Relaxed crystal structures

Zr2In2C (P-3m1), relaxed in r2SCAN:
{"group": "P-3m1", "cell": {"a": 3.403, "c": 9.637}, "sites": [["C", "1a", 0, 0, 0], ["Zr", "2d", "1/3", "2/3", 0.1269], ["In", "2d", "2/3", "1/3", 0.3793]]}

InZr2CS2 (P-3m1), relaxed in r2SCAN:
{"group": "P-3m1", "cell": {"a": 3.473, "c": 10.894}, "sites": [["C", "1a", 0, 0, 0], ["Zr", "2d", "1/3", "2/3", 0.1185], ["S", "2d", "2/3", "1/3", 0.2681], ["In", "1b", 0, 0, 0.5]]}

In2Zr6C3S6 (P-31m), relaxed in r2SCAN:
{"group": "P-31m", "cell": {"a": 6.035, "c": 10.339}, "sites": [["C", "1a", 0, 0, 0], ["C", "2c", "1/3", "2/3", 0], ["Zr", "6k", 0.3334, 0, 0.125], ["S", "6k", 0.6668, 0, 0.282], ["In", "2d", "1/3", "2/3", 0.5]]}

In2Zr6C3S6 (R-3), relaxed in r2SCAN:
{"group": "R-3", "cell": {"a": 6.035, "c": 31.046}, "sites": [["C", "3b", 0, 0, 0.5], ["C", "6c", 0, 0, 0.1668], ["Zr", "18f", 0.3321, -0.0007, 0.2083], ["S", "18f", 0.6665, 0.0004, 0.2606], ["In", "6c", 0, 0, 0.3332]]}

In2Zr6C3S6 (R-3), relaxed in r2SCAN:
{"group": "R-3", "cell": {"a": 6.025, "c": 32.707}, "sites": [["C", "3b", 0, 0, 0.5], ["C", "6c", 0, 0, 0.1668], ["Zr", "18f", 0.332, -0.0006, 0.2063], ["S", "18f", 0.6656, 0.0002, 0.2558], ["In", "6c", 0, 0, 0.3156]]}

In2Zr6C3Se6 (P63/m), relaxed in r2SCAN:
{"group": "P6_3/m", "cell": {"a": 6.142, "c": 21.44}, "sites": [["C", "2b", 0, 0, 0], ["C", "4f", "1/3", "2/3", 0.0005], ["Zr", "12i", 0.3318, -0.0025, 0.0593], ["Se", "12i", 0.6671, 0.0029, 0.1415], ["In", "2a", 0, 0, 0.25], ["In", "2c", "1/3", "2/3", 0.25]]}

In2Zr6N3S6 (R-3), relaxed in r2SCAN:
{"group": "R-3", "cell": {"a": 5.956, "c": 33.355}, "sites": [["N", "3b", 0, 0, 0.5], ["N", "6c", 0, 0, 0.1668], ["Zr", "18f", 0.3319, -0.0005, 0.2037], ["S", "18f", 0.6665, 0.0002, 0.2527], ["In", "6c", 0, 0, 0.3124]]}

In2Zr6P3S6 (R-3), relaxed in r2SCAN:
{"group": "R-3", "cell": {"a": 6.424, "c": 31.591}, "sites": [["P", "3b", 0, 0, 0.5], ["P", "6c", 0, 0, 0.1667], ["Zr", "18f", 0.3328, 0.006, 0.2136], ["S", "18f", 0.665, -0.0035, 0.262], ["In", "6c", 0, 0, 0.3333]]}

In2Zr6P3S6 (P63/m), relaxed in r2SCAN:
{"group": "P6_3/m", "cell": {"a": 6.419, "c": 21.116}, "sites": [["P", "2b", 0, 0, 0], ["P", "4f", "1/3", "2/3", 0], ["Zr", "12i", 0.3394, -0.0004, 0.0702], ["S", "12i", 0.6684, -0.0019, 0.1427], ["In", "2a", 0, 0, 0.25], ["In", "2c", "1/3", "2/3", 0.25]]}

In2Zr6P3Se6 (P63/m), relaxed in r2SCAN:
{"group": "P6_3/m", "cell": {"a": 6.539, "c": 21.657}, "sites": [["P", "2b", 0, 0, 0], ["P", "4f", "1/3", "2/3", -0.0002], ["Zr", "12i", 0.338, -0.0016, 0.0667], ["Se", "12i", 0.6681, 0, 0.1441], ["In", "2a", 0, 0, 0.25], ["In", "2c", "1/3", "2/3", 0.25]]}

In2Zr6As3S6 (P63/m), relaxed in r2SCAN:
{"group": "P6_3/m", "cell": {"a": 6.524, "c": 21.308}, "sites": [["As", "2b", 0, 0, 0], ["As", "4f", "1/3", "2/3", 0.0001], ["Zr", "12i", 0.3405, 0.0001, 0.0735], ["S", "12i", 0.6691, -0.0024, 0.1434], ["In", "2a", 0, 0, 0.25], ["In", "2c", "1/3", "2/3", 0.25]]}

In2Zr6P3S6 (R32), relaxed in r2SCAN:
{"group": "R32", "cell": {"a": 6.439, "c": 31.984}, "sites": [["P", "3b", 0, 0, 0.5], ["P", "6c", 0, 0, 0.1668], ["Zr", "18f", 0.333, -0.0004, 0.2158], ["S", "18f", 0.667, -0.0016, 0.2626], ["In", "6c", 0, 0, 0.3325]]}

In2Zr6P3S6 (C2/m), relaxed in r2SCAN:
{"group": "C2/m", "cell": {"a": 6.407, "b": 11.113, "c": 10.959, "beta": 101.4}, "sites": [["In", "4g", 0, 0.3325, 0], ["S", "4i", 0.7391, 0, 0.2199], ["S", "8j", 0.7381, 0.3316, 0.2196], ["Zr", "4i", 0.1255, 0, 0.3591], ["Zr", "8j", 0.1168, 0.3365, 0.3622], ["P", "2d", 0, 0.5, 0.5], ["P", "4h", 0, 0.1656, 0.5]]}
